Relaxed surfaces of Hf3Ca2O8 (P-1)

Miller indices refer to the conventional cell with roughly a = 6.3 Å, b = 7.5 Å, c = 8.1 Å, alpha = 76.1°, beta = 73.7°, gamma = 72.2°. A slab's termination, or an adsorbate's site, needn't be the most stable one. Unless it was free, the lattice is the bulk crystal's, which may come from another functional.

A (201) slab (12 Ca, 18 Hf and 48 O atoms), relaxed in RPBE:
78
Lattice="7.681 0 0 2.0725 15.7193 0 0 0 22.9929" pbc="T T F"
O 3.25 4.085 7.241
O 8.119 10.542 7.432
O 2.403 7.454 7.687
O 3.858 10.402 7.741
O 5.215 0.957 7.999
O 5.802 14.048 8.018
O 5.675 7.942 8.052
Ca 6.157 11.674 8.082
O 2.281 1.073 8.21
O 2.014 15.199 8.296
Hf 2.299 5.472 8.359
Ca 7.984 8.446 8.438
Hf 2.027 11.276 8.367
Ca 7.452 1.888 8.452
Hf 3.868 2.517 8.503
Hf 3.894 8.547 8.619
Hf 4.024 14.886 8.645
Ca 5.912 5.711 8.688
Hf 7.687 14.806 8.669
O 5.685 3.474 8.851
O 8.227 12.78 8.986
O 8.167 5.999 9.314
O 3.378 12.767 9.372
O 3.774 6.11 9.475
O 2.286 3.705 9.55
O 2.019 9.781 9.593
O 5.795 11.479 10.391
O 4.311 14.974 10.635
O 3.961 1.905 10.653
O 7.878 2.063 10.673
O 4.392 8.457 10.735
O 7.531 15.118 10.655
O 7.332 8.37 10.879
O 5.898 5.752 11.133
Ca 5.949 3.389 11.186
Hf 4.192 12.608 11.234
Ca 7.762 12.736 11.269
Hf 1.9 3.071 11.401
Hf 3.972 6.413 11.496
Hf 7.813 6.413 11.496
Hf 6.044 9.755 11.591
Ca 0.182 0.09 11.724
Hf 3.752 0.219 11.759
Ca 1.995 9.437 11.807
O 2.046 7.074 11.86
O 0.612 4.456 12.114
O 3.552 4.369 12.257
O 7.747 10.764 12.319
O 3.984 10.922 12.34
O 2.486 13.428 12.338
O 5.705 13.572 12.358
O 2.149 1.347 12.602
O 5.925 3.045 13.4
O 5.658 9.121 13.443
O 4.17 6.717 13.518
O 4.566 0.06 13.621
O 7.458 6.828 13.679
O 7.398 0.047 14.006
O 2.259 9.352 14.142
Ca 2.032 7.116 14.305
Hf 2.329 13.74 14.323
Hf 5.993 13.66 14.348
Hf 4.05 4.279 14.374
Hf 4.076 10.309 14.49
Ca 8.173 10.939 14.541
Hf 5.917 1.551 14.626
Ca 7.641 4.38 14.555
Hf 5.645 7.354 14.634
O 8.003 13.347 14.697
O 5.663 11.754 14.783
Ca 1.787 1.153 14.911
O 2.269 4.884 14.941
O 2.729 11.87 14.994
O 4.214 14.498 14.975
O 4.086 2.425 15.252
O 5.541 5.373 15.306
O 7.506 2.285 15.561
O 4.694 8.742 15.752

A (201) slab with H added as an adsorbate (12 Ca, 1 H, 18 Hf and 48 O atoms, net moment 1 μB), relaxed in RPBE with the first 45 atoms held:
79
Lattice="7.681 0 0 2.0725 15.7193 0 0 0 22.9929" pbc="T T F"
O 3.25 4.085 5.991
O 8.119 10.542 6.182
O 2.403 7.454 6.437
O 3.858 10.402 6.491
O 5.215 0.957 6.749
O 5.675 7.942 6.802
Ca 6.157 11.674 6.832
O 5.802 14.048 6.768
O 2.281 1.073 6.96
O 2.014 15.199 7.046
Hf 2.299 5.472 7.109
Hf 2.027 11.276 7.117
Ca 7.452 1.888 7.202
Ca 7.984 8.446 7.188
Hf 3.868 2.517 7.253
Ca 5.912 5.711 7.438
Hf 3.894 8.547 7.369
Hf 7.687 14.806 7.419
Hf 4.024 14.886 7.395
O 5.685 3.474 7.601
O 8.227 12.78 7.736
O 8.167 5.999 8.064
O 3.378 12.767 8.122
O 3.774 6.11 8.225
O 2.286 3.705 8.3
O 2.019 9.781 8.343
O 5.795 11.479 9.141
O 3.961 1.905 9.403
O 7.878 2.063 9.423
O 4.311 14.974 9.385
O 7.531 15.118 9.405
O 4.392 8.457 9.485
O 7.332 8.37 9.629
Ca 5.949 3.389 9.936
O 5.898 5.752 9.883
Hf 4.192 12.608 9.984
Ca 7.762 12.736 10.019
Hf 1.9 3.071 10.151
Hf 3.972 6.413 10.246
Hf 7.813 6.413 10.246
Hf 6.044 9.755 10.341
Ca 0.182 0.09 10.474
Hf 3.752 0.219 10.509
O 2.046 7.074 10.61
Ca 1.995 9.437 10.557
O 0.611 4.455 10.86
O 3.559 4.368 10.996
O 7.749 10.754 11.053
O 3.99 10.924 11.098
O 2.494 13.44 11.074
O 5.696 13.585 11.128
O 2.149 1.334 11.339
O 5.673 9.131 12.205
O 5.966 3.083 12.255
O 4.182 6.715 12.265
O 4.515 0.08 12.403
O 7.461 6.813 12.428
O 7.374 0.081 12.771
O 2.253 9.358 12.885
Hf 4.057 4.295 13.106
Ca 2.046 7.13 13.064
Hf 5.982 13.621 13.141
Hf 2.316 13.729 13.061
Ca 7.634 4.45 13.228
Hf 4.071 10.309 13.246
Hf 5.812 1.401 13.315
Ca 8.163 10.923 13.277
O 8.001 13.281 13.294
Hf 5.643 7.358 13.394
Ca 2.014 1.092 13.64
O 5.66 11.729 13.598
O 2.265 4.91 13.668
O 2.728 11.873 13.742
O 4.188 14.482 13.691
O 3.975 2.425 13.889
O 5.546 5.391 14.083
O 7.609 2.301 14.435
O 4.659 8.726 14.5
H 7.498 2.385 15.395

A (201) slab with H added as an adsorbate (12 Ca, 1 H, 18 Hf and 48 O atoms), relaxed in RPBE with the first 45 atoms held:
79
Lattice="7.681 0 0 2.0725 15.7193 0 0 0 22.9929" pbc="T T F"
O 3.25 4.085 5.991
O 8.119 10.542 6.182
O 2.403 7.454 6.437
O 3.858 10.402 6.491
O 5.215 0.957 6.749
O 5.675 7.942 6.802
Ca 6.157 11.674 6.832
O 5.802 14.048 6.768
O 2.281 1.073 6.96
O 2.014 15.199 7.046
Hf 2.299 5.472 7.109
Hf 2.027 11.276 7.117
Ca 7.452 1.888 7.202
Ca 7.984 8.446 7.188
Hf 3.868 2.517 7.253
Ca 5.912 5.711 7.438
Hf 3.894 8.547 7.369
Hf 7.687 14.806 7.419
Hf 4.024 14.886 7.395
O 5.685 3.474 7.601
O 8.227 12.78 7.736
O 8.167 5.999 8.064
O 3.378 12.767 8.122
O 3.774 6.11 8.225
O 2.286 3.705 8.3
O 2.019 9.781 8.343
O 5.795 11.479 9.141
O 3.961 1.905 9.403
O 7.878 2.063 9.423
O 4.311 14.974 9.385
O 7.531 15.118 9.405
O 4.392 8.457 9.485
O 7.332 8.37 9.629
Ca 5.949 3.389 9.936
O 5.898 5.752 9.883
Hf 4.192 12.608 9.984
Ca 7.762 12.736 10.019
Hf 1.9 3.071 10.151
Hf 3.972 6.413 10.246
Hf 7.813 6.413 10.246
Hf 6.044 9.755 10.341
Ca 0.182 0.09 10.474
Hf 3.752 0.219 10.509
O 2.046 7.074 10.61
Ca 1.995 9.437 10.557
O 0.612 4.44 10.861
O 3.548 4.37 11.005
O 7.729 10.761 11.052
O 4.007 10.93 11.104
O 2.471 13.409 11.108
O 5.696 13.577 11.12
O 2.142 1.329 11.359
O 5.902 3.046 12.15
O 4.217 6.735 12.269
O 5.744 9.178 12.26
O 4.557 0.048 12.395
O 7.452 6.8 12.362
O 9.426 15.709 12.761
O 2.252 9.491 12.864
Hf 2.254 13.798 13.047
Hf 4.044 4.323 13.102
Ca 2.039 7.196 13.145
Hf 5.984 13.664 13.109
Hf 4.123 10.218 13.244
Ca 7.669 4.392 13.293
Ca 7.865 10.731 13.298
Hf 5.875 1.572 13.389
Hf 5.723 7.322 13.436
O 8.003 13.212 13.378
O 5.598 11.765 13.589
Ca 1.842 1.173 13.681
O 2.275 4.928 13.676
O 4.171 14.466 13.716
O 4.06 2.45 13.994
O 5.564 5.363 14.058
O 2.827 11.911 14.136
O 7.521 2.256 14.265
O 4.571 8.674 14.467
H 3.367 12.236 14.878

A (201) slab with H added as an adsorbate (12 Ca, 1 H, 18 Hf and 48 O atoms, net moment 1 μB), relaxed in RPBE with the first 45 atoms held:
79
Lattice="7.681 0 0 2.0725 15.7193 0 0 0 22.9929" pbc="T T F"
O 3.25 4.085 5.991
O 8.119 10.542 6.182
O 2.403 7.454 6.437
O 3.858 10.402 6.491
O 5.215 0.957 6.749
O 5.675 7.942 6.802
Ca 6.157 11.674 6.832
O 5.802 14.048 6.768
O 2.281 1.073 6.96
O 2.014 15.199 7.046
Hf 2.299 5.472 7.109
Hf 2.027 11.276 7.117
Ca 7.452 1.888 7.202
Ca 7.984 8.446 7.188
Hf 3.868 2.517 7.253
Ca 5.912 5.711 7.438
Hf 3.894 8.547 7.369
Hf 7.687 14.806 7.419
Hf 4.024 14.886 7.395
O 5.685 3.474 7.601
O 8.227 12.78 7.736
O 8.167 5.999 8.064
O 3.378 12.767 8.122
O 3.774 6.11 8.225
O 2.286 3.705 8.3
O 2.019 9.781 8.343
O 5.795 11.479 9.141
O 3.961 1.905 9.403
O 7.878 2.063 9.423
O 4.311 14.974 9.385
O 7.531 15.118 9.405
O 4.392 8.457 9.485
O 7.332 8.37 9.629
Ca 5.949 3.389 9.936
O 5.898 5.752 9.883
Hf 4.192 12.608 9.984
Ca 7.762 12.736 10.019
Hf 1.9 3.071 10.151
Hf 3.972 6.413 10.246
Hf 7.813 6.413 10.246
Hf 6.044 9.755 10.341
Ca 0.182 0.09 10.474
Hf 3.752 0.219 10.509
O 2.046 7.074 10.61
Ca 1.995 9.437 10.557
O 0.615 4.432 10.856
O 3.547 4.361 11.002
O 7.72 10.767 11.054
O 3.995 10.937 11.091
O 2.469 13.415 11.118
O 5.7 13.574 11.118
O 2.142 1.321 11.358
O 5.921 3.056 12.141
O 4.236 6.71 12.269
O 7.433 6.776 12.32
O 5.734 9.192 12.262
O 4.563 0.053 12.396
O 7.369 0 12.773
O 2.232 9.522 12.843
Hf 4.048 4.371 13.096
Hf 5.988 13.662 13.098
Hf 2.252 13.802 13.058
Ca 2.028 7.229 13.183
Hf 4.097 10.221 13.236
Ca 7.672 4.423 13.292
Ca 7.804 10.639 13.308
Hf 5.873 1.602 13.389
O 8 13.245 13.416
Hf 5.756 7.343 13.472
O 5.591 11.773 13.584
Ca 1.829 1.188 13.671
O 2.278 4.947 13.68
O 4.188 14.476 13.731
O 4.072 2.475 13.992
O 5.577 5.381 14.076
O 2.862 11.94 14.147
O 7.517 2.272 14.275
O 4.492 8.664 14.437
H 3.483 12.281 14.816
